Relaxed point defects in SiN (Pbca)

Each is one defect in a periodic cell, named by the atoms that it adds and removes. Nearby atoms may have rearranged, and its site needn't be the most stable one. Unless it was free, the lattice is the bulk crystal's, which may come from another functional.

One Si vacancy (N32Si31, charge -2), loosely relaxed in r2SCAN:
63
Lattice="0 0 -9.7177 7.3154 5.3149 -4.8588 7.3154 -5.3149 -4.8588" pbc="T T T"
N 13.172 -0.724 -17.63
Si 12.112 0.427 -16.886
N 12.522 0.697 -15.187
Si 9.874 -2.209 -14.74
Si 8.435 0.421 -14.728
Si 9.878 3.089 -14.71
Si 13.408 -0.513 -14.42
N 8.744 -3.284 -14.023
N 9.601 -0.659 -13.984
N 8.744 1.963 -13.98
N 5.098 -3.345 -12.748
N 5.892 -0.673 -12.743
N 13.248 -0.696 -12.749
N 5.081 1.959 -12.743
Si 8.398 -3.147 -12.287
Si 9.883 -0.465 -12.276
Si 8.446 2.22 -12.288
Si 6.243 -2.219 -12.015
Si 4.727 0.408 -12.005
Si 12.092 0.436 -11.981
Si 6.233 3.056 -12.042
N 9.55 -1.999 -11.556
N 8.754 0.665 -11.558
N 9.556 3.314 -11.562
N 5.856 -1.947 -10.335
N 5.118 0.686 -10.317
N 12.466 0.702 -10.318
N 5.916 3.312 -10.329
Si 8.459 0.41 -9.854
Si 9.79 -2.274 -9.832
Si 1.158 0.442 -9.838
Si 9.84 3.133 -9.845
Si 4.789 -3.067 -9.562
Si 6.237 -0.44 -9.56
Si 13.578 -0.423 -9.576
Si 4.752 2.196 -9.565
N 9.673 -0.615 -9.153
N 8.617 -3.155 -9.094
N 2.291 -0.69 -9.118
N 8.72 1.959 -9.133
N 5.11 -3.355 -7.883
N 5.856 -0.696 -7.878
N 5.09 1.963 -7.882
Si 8.434 -3.078 -7.47
Si 2.415 -0.382 -7.362
Si 9.897 -0.417 -7.444
Si 8.451 2.244 -7.446
Si 6.245 -2.234 -7.113
Si 4.695 0.408 -7.123
Si 6.242 3.038 -7.125
N 1.172 0.612 -6.888
N 9.571 -1.937 -6.688
N 8.759 0.692 -6.7
N 9.531 3.345 -6.656
N 5.119 0.711 -5.458
N 5.878 3.353 -5.463
N 5.848 -1.947 -5.442
Si 4.722 -3.077 -4.719
Si 6.213 -0.417 -4.71
Si 4.713 2.239 -4.715
N 2.238 -0.745 -4.229
Si 2.511 -0.426 -2.633
N 1.453 0.703 -1.812

One Si vacancy (N32Si31, charge -4), loosely relaxed in r2SCAN:
63
Lattice="0 0 -9.7177 7.3154 5.3149 -4.8588 7.3154 -5.3149 -4.8588" pbc="T T T"
N 13.141 -0.726 -17.621
Si 12.09 0.425 -16.826
N 12.44 0.677 -15.168
Si 9.861 -2.202 -14.737
Si 8.411 0.431 -14.726
Si 9.88 3.087 -14.713
Si 13.805 -0.449 -14.443
N 8.677 -3.258 -14.066
N 9.563 -0.649 -13.98
N 8.72 1.978 -13.975
N 5.085 -3.356 -12.754
N 5.9 -0.681 -12.729
N 13.137 -0.749 -12.728
N 5.068 1.934 -12.74
Si 8.401 -3.119 -12.315
Si 9.864 -0.419 -12.277
Si 8.399 2.249 -12.28
Si 6.226 -2.241 -12.007
Si 4.735 0.395 -11.967
Si 12.085 0.395 -12.012
Si 6.168 3.067 -11.982
N 9.538 -1.965 -11.566
N 8.704 0.687 -11.556
N 9.549 3.323 -11.568
N 5.838 -1.955 -10.328
N 5.108 0.682 -10.284
N 12.465 0.669 -10.333
N 5.789 3.315 -10.334
Si 1.153 0.442 -9.853
Si 9.893 3.113 -9.862
Si 9.811 -2.241 -9.846
Si 8.438 0.441 -9.85
Si 4.77 -3.127 -9.579
Si 6.218 -0.445 -9.551
Si 13.561 -0.448 -9.566
Si 4.726 2.226 -9.559
N 9.661 -0.585 -9.166
N 8.661 -3.144 -9.102
N 2.305 -0.677 -9.132
N 8.71 2.001 -9.129
N 5.087 -3.361 -7.879
N 5.876 -0.713 -7.867
N 5.057 1.936 -7.87
Si 8.443 -3.083 -7.48
Si 2.454 -0.385 -7.379
Si 9.899 -0.394 -7.448
Si 8.395 2.26 -7.44
Si 6.232 -2.267 -7.119
Si 4.71 0.389 -7.121
Si 6.178 3.063 -7.131
N 1.259 0.653 -6.938
N 9.556 -1.918 -6.691
N 8.73 0.7 -6.705
N 9.494 3.349 -6.659
N 5.136 0.708 -5.465
N 5.834 -1.965 -5.444
N 5.896 3.316 -5.429
Si 4.715 -3.127 -4.732
Si 6.194 -0.435 -4.705
Si 4.719 2.223 -4.706
N 2.632 -0.757 -4.234
Si 2.586 -0.442 -2.623
N 1.479 0.696 -1.837

One Si vacancy (N32Si31, charge -1, atomic moments summing to 0.7 μB), loosely relaxed in r2SCAN:
63
Lattice="0 0 -9.7177 7.3154 5.3149 -4.8588 7.3154 -5.3149 -4.8588" pbc="T T T"
N 13.16 -0.722 -17.63
Si 12.093 0.436 -16.907
N 12.473 0.707 -15.196
Si 9.87 -2.215 -14.724
Si 8.438 0.426 -14.721
Si 9.872 3.101 -14.709
Si 13.266 -0.532 -14.419
N 8.721 -3.282 -14.031
N 9.609 -0.656 -13.985
N 8.745 1.971 -13.976
N 5.097 -3.335 -12.75
N 13.228 -0.693 -12.755
N 5.899 -0.675 -12.744
N 5.089 1.955 -12.747
Si 8.388 -3.151 -12.297
Si 9.873 -0.455 -12.276
Si 8.446 2.23 -12.283
Si 6.251 -2.221 -12.016
Si 4.745 0.408 -12
Si 12.076 0.44 -11.97
Si 6.229 3.064 -12.041
N 9.544 -2 -11.563
N 8.746 0.672 -11.554
N 9.56 3.324 -11.561
N 5.894 -1.96 -10.321
N 5.119 0.682 -10.316
N 12.454 0.701 -10.31
N 5.884 3.311 -10.332
Si 9.838 -2.272 -9.868
Si 8.434 0.43 -9.857
Si 9.868 3.147 -9.856
Si 1.146 0.438 -9.827
Si 4.778 -3.05 -9.563
Si 6.235 -0.43 -9.562
Si 13.569 -0.426 -9.575
Si 4.734 2.178 -9.565
N 8.683 -3.233 -9.084
N 2.287 -0.681 -9.116
N 9.595 -0.665 -9.143
N 8.74 1.98 -9.13
N 5.112 -3.359 -7.886
N 5.859 -0.692 -7.884
N 5.082 1.959 -7.885
Si 8.455 -3.092 -7.421
Si 2.415 -0.372 -7.359
Si 9.88 -0.418 -7.441
Si 8.447 2.244 -7.44
Si 6.227 -2.223 -7.135
Si 4.695 0.407 -7.124
Si 6.233 3.033 -7.134
N 1.174 0.618 -6.871
N 9.572 -1.942 -6.679
N 8.751 0.692 -6.699
N 9.529 3.35 -6.663
N 5.88 -1.959 -5.454
N 5.144 0.706 -5.468
N 5.864 3.357 -5.471
Si 4.734 -3.07 -4.722
Si 6.23 -0.425 -4.713
Si 4.75 2.215 -4.715
N 2.406 -0.692 -4.241
Si 2.55 -0.427 -2.613
N 1.452 0.688 -1.814

One Si vacancy (N32Si31, charge -3, atomic moments summing to 0.5 μB), loosely relaxed in r2SCAN:
63
Lattice="0 0 -9.7177 7.3154 5.3149 -4.8588 7.3154 -5.3149 -4.8588" pbc="T T T"
N 13.155 -0.727 -17.627
Si 12.097 0.424 -16.857
N 12.463 0.691 -15.177
Si 9.871 -2.21 -14.736
Si 8.425 0.423 -14.723
Si 9.877 3.087 -14.711
Si 13.597 -0.455 -14.446
N 8.713 -3.276 -14.041
N 9.586 -0.657 -13.98
N 8.728 1.97 -13.976
N 5.088 -3.352 -12.751
N 5.898 -0.676 -12.735
N 13.204 -0.716 -12.747
N 5.077 1.948 -12.741
Si 8.394 -3.141 -12.299
Si 9.876 -0.453 -12.272
Si 8.425 2.228 -12.28
Si 6.232 -2.23 -12.012
Si 4.734 0.403 -11.984
Si 12.095 0.411 -12.003
Si 6.204 3.061 -12.011
N 9.539 -1.994 -11.557
N 8.732 0.669 -11.554
N 9.559 3.313 -11.564
N 5.838 -1.945 -10.334
N 5.125 0.699 -10.303
N 12.474 0.687 -10.332
N 5.861 3.324 -10.332
Si 9.878 3.116 -9.853
Si 9.796 -2.263 -9.834
Si 1.16 0.439 -9.847
Si 8.45 0.423 -9.849
Si 4.773 -3.094 -9.571
Si 6.224 -0.438 -9.553
Si 13.571 -0.435 -9.571
Si 4.748 2.226 -9.565
N 9.666 -0.605 -9.156
N 8.621 -3.155 -9.102
N 2.302 -0.685 -9.123
N 8.715 1.982 -9.127
N 5.096 -3.358 -7.883
N 5.859 -0.701 -7.872
N 5.075 1.955 -7.877
Si 8.433 -3.082 -7.472
Si 2.432 -0.387 -7.365
Si 9.9 -0.408 -7.443
Si 8.421 2.248 -7.438
Si 6.234 -2.248 -7.117
Si 4.699 0.406 -7.121
Si 6.212 3.058 -7.134
N 1.197 0.617 -6.911
N 9.559 -1.93 -6.688
N 8.744 0.692 -6.7
N 9.513 3.346 -6.659
N 5.129 0.713 -5.462
N 5.882 3.339 -5.451
N 5.841 -1.954 -5.443
Si 4.722 -3.105 -4.727
Si 6.202 -0.424 -4.707
Si 4.713 2.233 -4.71
N 2.45 -0.745 -4.24
Si 2.559 -0.436 -2.627
N 1.47 0.698 -1.829

One N vacancy (N31Si32, charge +1), loosely relaxed in r2SCAN:
63
Lattice="0 0 -9.7177 7.3154 5.3149 -4.8588 7.3154 -5.3149 -4.8588" pbc="T T T"
N 13.246 -0.671 -17.588
Si 12.07 0.416 -16.863
N 12.397 0.701 -15.174
Si 9.867 -2.246 -14.712
Si 8.419 0.419 -14.722
Si 9.867 3.077 -14.727
Si 13.518 -0.424 -14.468
N 9.543 -0.701 -13.98
N 8.743 1.965 -13.983
N 8.745 -3.379 -13.93
N 13.26 -0.659 -12.763
N 5.065 -3.349 -12.748
N 5.899 -0.695 -12.733
N 5.094 1.976 -12.747
Si 8.396 -3.086 -12.253
Si 9.89 -0.444 -12.298
Si 8.405 2.217 -12.299
Si 6.162 -2.242 -11.979
Si 4.76 0.433 -12.007
Si 12.088 0.414 -12.006
Si 6.22 3.079 -12.002
N 9.548 -1.997 -11.541
N 8.781 0.688 -11.543
N 9.498 3.383 -11.543
N 5.869 -1.965 -10.297
N 5.076 0.696 -10.316
N 12.403 0.684 -10.314
N 5.875 3.348 -10.321
Si 9.899 -2.22 -9.853
Si 1.089 0.42 -9.874
Si 8.422 0.423 -9.857
Si 9.873 3.077 -9.858
Si 4.736 -3.078 -9.561
Si 6.201 -0.413 -9.575
Si 13.536 -0.419 -9.574
Si 4.749 2.237 -9.577
N 8.771 -3.353 -9.153
N 2.215 -0.686 -9.116
N 9.546 -0.691 -9.112
N 8.745 1.971 -9.122
N 5.049 -3.34 -7.871
N 5.841 -0.68 -7.886
N 5.091 1.999 -7.884
Si 8.403 -3.083 -7.458
Si 2.594 -0.436 -7.444
Si 9.87 -0.432 -7.422
Si 8.424 2.237 -7.433
Si 6.194 -2.232 -7.15
Si 6.243 3.102 -7.152
Si 4.792 0.476 -7.124
N 9.514 -1.975 -6.682
N 8.749 0.693 -6.692
N 9.546 3.365 -6.698
N 5.898 -1.974 -5.455
N 5.897 3.358 -5.464
N 5.093 0.694 -5.443
Si 1.129 0.431 -5.065
Si 4.758 -3.084 -4.726
Si 6.227 -0.431 -4.709
Si 4.774 2.247 -4.714
N 2.234 -0.683 -4.281
Si 2.56 -0.403 -2.583
N 1.43 0.703 -1.835

One N vacancy (N31Si32, charge -1), loosely relaxed in r2SCAN:
63
Lattice="0 0 -9.7177 7.3154 5.3149 -4.8588 7.3154 -5.3149 -4.8588" pbc="T T T"
N 13.238 -0.668 -17.597
Si 12.083 0.437 -16.863
N 12.38 0.698 -15.172
Si 9.822 -2.275 -14.665
Si 8.412 0.406 -14.701
Si 9.856 3.091 -14.688
Si 13.594 -0.394 -14.518
N 9.536 -0.709 -13.965
N 8.737 1.946 -13.968
N 8.73 -3.391 -13.842
N 5.094 -3.34 -12.753
N 5.758 -0.639 -12.781
N 13.294 -0.65 -12.794
N 5.092 2.013 -12.758
Si 9.885 -0.461 -12.283
Si 8.447 2.189 -12.271
Si 8.249 -3.022 -12.137
Si 6.171 -2.146 -12.031
Si 12.115 0.424 -12.034
Si 4.675 0.48 -12.024
Si 6.235 3.09 -12.001
N 9.561 -1.99 -11.518
N 8.729 0.627 -11.544
N 9.665 3.183 -11.548
N 5.831 -1.929 -10.331
N 5.048 0.715 -10.329
N 12.423 0.698 -10.333
N 5.867 3.355 -10.327
Si 9.918 -2.23 -9.846
Si 1.108 0.423 -9.795
Si 8.412 0.395 -9.848
Si 9.884 3.056 -9.829
Si 4.741 -3.071 -9.582
Si 6.183 -0.4 -9.592
Si 13.556 -0.399 -9.577
Si 4.733 2.258 -9.576
N 8.878 -3.416 -9.145
N 9.535 -0.708 -9.087
N 8.76 1.929 -9.101
N 2.19 -0.712 -9.023
N 5.097 -3.336 -7.902
N 5.894 -0.665 -7.895
N 5.101 2 -7.896
Si 8.438 -3.122 -7.481
Si 9.873 -0.448 -7.399
Si 8.433 2.226 -7.419
Si 2.571 -0.488 -7.283
Si 6.228 -2.221 -7.171
Si 4.762 0.451 -7.152
Si 6.254 3.109 -7.174
N 9.509 -1.991 -6.654
N 8.755 0.683 -6.667
N 9.531 3.37 -6.668
N 5.889 -1.954 -5.477
N 5.117 0.733 -5.476
N 5.919 3.382 -5.482
Si 1.185 0.498 -5.417
Si 4.762 -3.075 -4.722
Si 6.194 -0.408 -4.72
Si 4.791 2.274 -4.734
N 2.171 -0.718 -4.29
Si 2.49 -0.4 -2.62
N 1.407 0.694 -1.781

One N vacancy (N31Si32, charge -3), loosely relaxed in r2SCAN:
63
Lattice="0 0 -9.7177 7.3154 5.3149 -4.8588 7.3154 -5.3149 -4.8588" pbc="T T T"
N 13.157 -0.716 -17.613
Si 12.087 0.447 -16.866
N 12.406 0.677 -15.173
Si 9.858 -2.217 -14.715
Si 8.43 0.428 -14.708
Si 9.916 3.091 -14.72
Si 13.608 -0.405 -14.449
N 8.674 -3.254 -14.072
N 9.585 -0.658 -13.981
N 8.749 1.992 -13.984
N 5.073 -3.332 -12.758
N 5.812 -0.666 -12.75
N 13.205 -0.7 -12.751
N 5.044 1.968 -12.738
Si 9.836 -0.532 -12.268
Si 8.411 2.266 -12.298
Si 8.405 -3.5 -12.238
Si 6.339 -2.243 -12.06
Si 4.709 0.423 -11.992
Si 12.062 0.391 -12.002
Si 6.186 3.065 -12.007
N 8.785 0.706 -11.558
N 9.486 -2.094 -11.546
N 9.397 3.49 -11.536
N 5.906 -1.972 -10.339
N 5.11 0.698 -10.315
N 12.418 0.698 -10.32
N 5.895 3.346 -10.316
Si 9.855 -2.267 -9.862
Si 8.43 0.431 -9.874
Si 9.823 3.151 -9.872
Si 1.135 0.443 -9.766
Si 4.781 -3.088 -9.595
Si 6.234 -0.442 -9.59
Si 13.556 -0.417 -9.565
Si 4.765 2.238 -9.563
N 2.35 -0.677 -9.169
N 9.569 -0.669 -9.146
N 8.734 1.975 -9.125
N 8.774 -3.313 -9.023
N 5.076 -3.359 -7.887
N 5.957 -0.699 -7.891
N 5.13 1.955 -7.892
Si 8.422 -3.1 -7.365
Si 9.895 -0.42 -7.449
Si 2.479 -0.18 -7.426
Si 8.426 2.236 -7.431
Si 4.745 0.394 -7.159
Si 6.219 -2.244 -7.134
Si 6.224 3.08 -7.14
N 9.572 -1.949 -6.692
N 8.75 0.685 -6.691
N 9.556 3.321 -6.686
N 5.831 -1.937 -5.468
N 5.122 0.712 -5.47
N 5.877 3.35 -5.457
Si 1.187 0.541 -5.145
Si 4.727 -3.071 -4.721
Si 6.198 -0.417 -4.696
Si 4.731 2.237 -4.721
N 2.202 -0.688 -4.194
Si 2.516 -0.421 -2.538
N 1.395 0.666 -1.784

One N vacancy (N31Si32, charge -2, atomic moments summing to 0.3 μB), loosely relaxed in r2SCAN:
63
Lattice="0 0 -9.7177 7.3154 5.3149 -4.8588 7.3154 -5.3149 -4.8588" pbc="T T T"
N 13.162 -0.688 -17.626
Si 12.069 0.438 -16.862
N 12.379 0.694 -15.176
Si 9.827 -2.27 -14.665
Si 8.411 0.412 -14.699
Si 9.86 3.098 -14.686
Si 13.632 -0.366 -14.503
N 9.536 -0.703 -13.967
N 8.74 1.951 -13.966
N 8.742 -3.391 -13.84
N 5.104 -3.342 -12.753
N 13.252 -0.665 -12.78
N 5.776 -0.647 -12.776
N 5.114 2.002 -12.748
Si 9.879 -0.436 -12.282
Si 8.453 2.214 -12.266
Si 8.295 -3.05 -12.119
Si 6.198 -2.16 -12.03
Si 12.1 0.43 -12.037
Si 4.69 0.476 -12.023
Si 6.253 3.114 -11.993
N 9.717 3.164 -11.554
N 9.568 -1.957 -11.518
N 8.715 0.641 -11.547
N 5.837 -1.93 -10.334
N 5.055 0.716 -10.326
N 12.409 0.702 -10.338
N 5.887 3.368 -10.314
Si 8.413 0.394 -9.852
Si 9.915 -2.245 -9.848
Si 1.102 0.421 -9.787
Si 9.888 3.057 -9.83
Si 4.75 -3.075 -9.585
Si 6.188 -0.403 -9.586
Si 13.532 -0.403 -9.58
Si 4.748 2.264 -9.576
N 8.861 -3.416 -9.144
N 9.531 -0.708 -9.09
N 8.762 1.928 -9.103
N 2.192 -0.71 -9.023
N 5.11 -3.339 -7.908
N 5.914 -0.669 -7.891
N 5.093 1.982 -7.895
Si 8.429 -3.124 -7.481
Si 9.864 -0.442 -7.402
Si 8.426 2.233 -7.424
Si 2.522 -0.475 -7.26
Si 6.236 -2.225 -7.168
Si 4.732 0.426 -7.151
Si 6.233 3.1 -7.173
N 9.506 -1.987 -6.653
N 8.741 0.687 -6.668
N 9.531 3.369 -6.669
N 5.887 -1.954 -5.473
Si 1.189 0.502 -5.498
N 5.119 0.729 -5.474
N 5.922 3.37 -5.48
Si 4.76 -3.072 -4.717
Si 6.194 -0.408 -4.719
Si 4.785 2.269 -4.722
N 2.163 -0.724 -4.295
Si 2.487 -0.4 -2.631
N 1.408 0.691 -1.777

One N vacancy (N31Si32, charge -4, atomic moments summing to 0.3 μB), loosely relaxed in r2SCAN:
63
Lattice="0 0 -9.7177 7.3154 5.3149 -4.8588 7.3154 -5.3149 -4.8588" pbc="T T T"
N 13.11 -0.719 -17.634
Si 12.078 0.453 -16.871
N 12.397 0.67 -15.181
Si 9.864 -2.204 -14.711
Si 8.415 0.429 -14.704
Si 9.913 3.087 -14.711
Si 13.637 -0.38 -14.465
N 8.694 -3.239 -14.051
N 9.583 -0.645 -13.983
N 8.74 1.981 -13.982
N 5.107 -3.336 -12.756
N 5.776 -0.663 -12.764
N 13.202 -0.699 -12.762
N 5.088 1.979 -12.735
Si 9.852 -0.486 -12.271
Si 8.449 2.243 -12.282
Si 8.395 -3.396 -12.205
Si 6.336 -2.214 -12.06
Si 4.695 0.444 -12
Si 12.078 0.416 -12.018
Si 6.231 3.098 -11.997
N 8.719 0.656 -11.563
N 9.6 3.301 -11.565
N 9.549 -2.035 -11.544
N 5.888 -1.953 -10.346
N 5.094 0.717 -10.32
N 12.425 0.705 -10.328
N 5.912 3.355 -10.308
Si 9.877 -2.26 -9.862
Si 8.406 0.408 -9.87
Si 9.856 3.108 -9.862
Si 1.151 0.441 -9.702
Si 4.786 -3.093 -9.603
Si 6.194 -0.427 -9.579
Si 13.564 -0.406 -9.566
Si 4.764 2.261 -9.566
N 2.36 -0.697 -9.141
N 9.548 -0.681 -9.134
N 8.743 1.944 -9.122
N 8.86 -3.371 -9.029
N 5.128 -3.36 -7.91
N 5.878 -0.683 -7.892
N 5.101 1.965 -7.89
Si 8.451 -3.115 -7.387
Si 9.882 -0.415 -7.444
Si 8.419 2.233 -7.438
Si 2.3 -0.227 -7.33
Si 6.228 -2.222 -7.15
Si 6.215 3.083 -7.153
Si 4.642 0.414 -7.148
N 9.59 -1.95 -6.692
N 8.721 0.677 -6.691
N 9.55 3.311 -6.681
N 5.84 -1.936 -5.475
N 5.097 0.727 -5.467
N 5.907 3.355 -5.462
Si 1.184 0.517 -5.268
Si 4.742 -3.07 -4.711
Si 6.175 -0.408 -4.704
Si 4.755 2.262 -4.709
N 2.175 -0.73 -4.199
Si 2.49 -0.424 -2.551
N 1.388 0.664 -1.753

One interstitial Si atom (N32Si33, charge +2), loosely relaxed in r2SCAN:
65
Lattice="0 0 -9.7177 7.3154 5.3149 -4.8588 7.3154 -5.3149 -4.8588" pbc="T T T"
N 13.204 -0.738 -17.608
Si 12.075 0.382 -16.883
N 12.363 0.634 -15.183
Si 9.832 3.105 -14.765
Si 9.876 -2.224 -14.692
Si 8.445 0.436 -14.708
Si 13.482 -0.559 -14.508
N 8.705 -3.319 -13.991
N 9.588 -0.663 -13.974
N 8.758 2.001 -13.959
N 13.251 -0.715 -12.794
N 5.073 1.892 -12.767
N 5.127 -3.382 -12.74
N 5.932 -0.74 -12.701
Si 8.49 -3.08 -12.293
Si 9.914 -0.398 -12.299
Si 8.352 2.24 -12.28
Si 6.271 -2.291 -12.029
Si 4.748 0.359 -12.015
Si 12.118 0.377 -12.009
Si 6.138 3.018 -12.002
N 9.58 -1.936 -11.554
N 8.813 0.737 -11.55
N 9.342 3.504 -11.423
N 5.696 3.245 -10.355
N 5.063 0.559 -10.305
N 12.491 0.657 -10.337
N 6.073 -2.128 -10.215
Si 10.015 -2.118 -9.881
Si 1.123 0.431 -9.865
Si 8.486 0.44 -9.872
Si 9.956 3.004 -9.803
Si 4.635 -3.153 -9.568
Si 13.582 -0.48 -9.576
Si 4.676 2.114 -9.563
Si 7.254 -3.463 -9.476
Si 6.283 -0.421 -9.55
N 2.296 -0.673 -9.156
N 8.837 -3.073 -9.066
N 9.697 -0.568 -9.149
N 8.735 1.979 -9.12
N 5.026 -3.342 -7.874
N 5.961 -0.713 -7.873
N 5.09 1.922 -7.886
Si 2.663 -0.398 -7.506
Si 8.515 -3.035 -7.357
Si 9.908 -0.375 -7.428
Si 8.399 2.231 -7.439
Si 6.229 3.05 -7.173
Si 6.217 -2.255 -7.12
Si 4.832 0.387 -7.129
N 1.499 0.684 -6.763
N 9.577 -1.902 -6.655
N 8.764 0.71 -6.679
N 9.51 3.365 -6.713
Si 1.058 -0.389 -5.488
N 5.929 3.305 -5.476
N 5.92 -1.992 -5.44
N 5.111 0.638 -5.446
Si 4.833 -3.143 -4.721
Si 6.254 -0.446 -4.686
Si 4.799 2.193 -4.734
N 2.259 -0.731 -4.282
Si 2.544 -0.416 -2.612
N 1.481 0.723 -1.83

One interstitial Si atom (N32Si33, charge +4), loosely relaxed in r2SCAN:
65
Lattice="0 0 -9.7177 7.3154 5.3149 -4.8588 7.3154 -5.3149 -4.8588" pbc="T T T"
N 13.292 -0.668 -17.607
Si 12.159 0.402 -16.879
N 12.863 0.891 -15.193
Si 9.848 -2.249 -14.755
Si 9.756 3.066 -14.753
Si 8.407 0.411 -14.747
Si 13.651 -0.566 -14.385
N 8.67 -3.352 -13.99
N 9.58 -0.684 -14.032
N 8.691 1.957 -13.987
N 5.034 -3.339 -12.772
N 5.899 -0.611 -12.75
N 13.254 -0.695 -12.733
N 5.04 2.003 -12.738
Si 8.606 -3.183 -12.305
Si 9.891 -0.412 -12.338
Si 8.39 2.204 -12.286
Si 5.975 -2.126 -12.098
Si 12.089 0.389 -11.996
Si 4.74 0.485 -11.977
Si 6.207 3.076 -12.01
N 9.544 -1.961 -11.578
N 8.759 0.663 -11.568
N 9.536 3.321 -11.557
Si 7.016 -3.287 -10.38
N 5.877 -1.943 -10.264
N 5.095 0.695 -10.299
N 12.425 0.66 -10.321
N 5.779 3.368 -10.342
Si 9.906 -2.207 -9.899
Si 1.084 0.389 -9.908
Si 8.465 0.433 -9.878
Si 9.931 3.013 -9.89
Si 13.545 -0.459 -9.599
Si 4.701 2.224 -9.561
Si 4.601 -3.045 -9.466
Si 6.257 -0.305 -9.515
N 8.44 -3.357 -9.289
N 2.248 -0.696 -9.17
N 9.576 -0.703 -9.116
N 8.746 1.979 -9.145
N 5.06 -3.34 -7.853
N 5.917 -0.681 -7.867
N 5.057 1.969 -7.885
Si 2.643 -0.519 -7.499
Si 8.409 2.208 -7.455
Si 8.335 -3.095 -7.411
Si 9.874 -0.449 -7.41
Si 6.19 -2.216 -7.11
Si 4.762 0.423 -7.146
Si 6.208 3.045 -7.129
N 9.518 -2.011 -6.738
N 1.575 0.626 -6.689
N 8.762 0.676 -6.709
N 9.535 3.324 -6.71
N 5.062 0.675 -5.46
N 5.833 3.325 -5.457
N 5.885 -1.974 -5.432
Si 1.266 0.168 -5.053
Si 4.752 -3.121 -4.776
Si 6.214 -0.409 -4.752
Si 4.751 2.195 -4.708
N 2.427 -0.728 -4.252
Si 2.599 -0.449 -2.542
N 1.43 0.68 -1.887

One interstitial Si atom (N32Si33, charge -2), loosely relaxed in r2SCAN:
65
Lattice="0 0 -9.7177 7.3154 5.3149 -4.8588 7.3154 -5.3149 -4.8588" pbc="T T T"
N 13.164 -0.684 -17.658
Si 12.064 0.41 -16.857
N 12.419 0.692 -15.18
Si 9.792 -2.287 -14.695
Si 8.427 0.436 -14.661
Si 9.866 3.066 -14.644
Si 13.554 -0.499 -14.433
N 8.63 -3.373 -13.964
N 9.522 -0.732 -13.958
N 8.758 1.954 -13.902
N 5.093 -3.359 -12.752
N 5.043 1.921 -12.806
N 5.873 -0.714 -12.746
N 13.181 -0.687 -12.736
Si 8.379 -3.114 -12.259
Si 9.864 -0.446 -12.279
Si 8.327 2.255 -12.139
Si 6.13 3.076 -12.076
Si 6.19 -2.252 -11.975
Si 4.734 0.403 -12.02
Si 12.066 0.413 -12.009
N 9.642 3.315 -11.562
N 9.518 -1.993 -11.548
N 8.745 0.652 -11.548
N 5.446 3.414 -10.48
N 5.831 -1.977 -10.309
N 5.036 0.649 -10.327
N 12.408 0.694 -10.328
Si 9.874 -2.242 -9.865
Si 1.063 0.388 -9.857
Si 8.38 0.453 -9.852
Si 9.998 3.121 -9.86
Si 7.306 2.636 -9.709
Si 4.747 -3.107 -9.562
Si 13.505 -0.474 -9.625
Si 6.229 -0.425 -9.593
Si 4.62 2.163 -9.564
N 8.789 -3.367 -9.114
N 2.215 -0.68 -9.097
N 9.525 -0.719 -9.105
N 9.129 1.885 -8.961
N 5.094 -3.353 -7.876
N 5.888 -0.685 -7.895
N 4.959 1.965 -7.857
Si 8.424 -3.097 -7.449
Si 2.559 -0.44 -7.416
Si 9.874 -0.45 -7.421
Si 8.484 2.205 -7.344
Si 6.281 3.023 -7.292
Si 6.234 -2.234 -7.166
Si 4.735 0.404 -7.148
N 9.521 -1.992 -6.671
N 1.411 0.654 -6.671
N 8.77 0.649 -6.63
N 9.577 3.357 -6.621
N 5.981 -1.977 -5.461
N 5.082 0.645 -5.467
N 5.863 3.323 -5.527
Si 1.069 0.396 -4.972
Si 4.753 2.215 -4.781
Si 4.828 -3.07 -4.728
Si 6.236 -0.423 -4.709
N 2.259 -0.684 -4.239
Si 2.566 -0.437 -2.547
N 1.426 0.679 -1.822

One interstitial Si atom (N32Si33, charge -4), loosely relaxed in r2SCAN:
65
Lattice="0 0 -9.7177 7.3154 5.3149 -4.8588 7.3154 -5.3149 -4.8588" pbc="T T T"
N 13.075 -0.7 -17.713
Si 12.049 0.414 -16.89
N 12.44 0.684 -15.223
Si 9.754 -2.306 -14.67
Si 8.439 0.439 -14.636
Si 9.82 3.041 -14.632
Si 13.594 -0.523 -14.499
N 8.585 -3.372 -13.924
N 9.506 -0.749 -13.92
N 8.723 1.945 -13.851
N 5.116 -3.362 -12.786
N 5.851 -0.731 -12.781
N 13.159 -0.678 -12.792
N 5.099 1.928 -12.82
Si 8.382 -3.107 -12.21
Si 9.866 -0.444 -12.243
Si 8.291 2.253 -12.054
Si 6.183 -2.25 -11.969
Si 4.748 0.416 -12.037
Si 12.068 0.409 -12.044
Si 6.168 3.124 -12.026
N 9.555 -2.002 -11.526
N 8.772 0.643 -11.497
N 9.641 3.312 -11.529
N 5.375 3.369 -10.458
N 12.426 0.715 -10.367
N 5.731 -1.98 -10.336
N 5.029 0.634 -10.34
Si 9.92 -2.213 -9.838
Si 1.054 0.388 -9.832
Si 8.339 0.476 -9.794
Si 10.058 3.159 -9.848
Si 7.311 2.627 -9.702
Si 4.701 -3.136 -9.588
Si 13.49 -0.476 -9.65
Si 6.251 -0.441 -9.631
Si 4.559 2.123 -9.578
N 8.886 -3.364 -9.088
N 2.192 -0.695 -9.073
N 9.501 -0.712 -9.064
N 9.204 1.926 -8.978
N 5.058 -3.345 -7.898
N 5.867 -0.703 -7.924
N 4.962 1.969 -7.89
Si 8.43 -3.102 -7.456
Si 9.883 -0.452 -7.392
Si 2.551 -0.444 -7.391
Si 8.448 2.161 -7.389
Si 6.319 3.028 -7.378
Si 6.231 -2.242 -7.213
Si 4.744 0.409 -7.173
N 9.495 -1.988 -6.64
N 1.434 0.671 -6.64
N 8.851 0.665 -6.576
N 9.524 3.352 -6.606
N 5.894 3.334 -5.576
N 6.023 -1.977 -5.499
N 5.107 0.659 -5.492
Si 1.045 0.411 -4.932
Si 4.859 -3.047 -4.756
Si 4.801 2.239 -4.792
Si 6.245 -0.422 -4.732
N 2.27 -0.668 -4.227
Si 2.554 -0.449 -2.53
N 1.448 0.695 -1.785
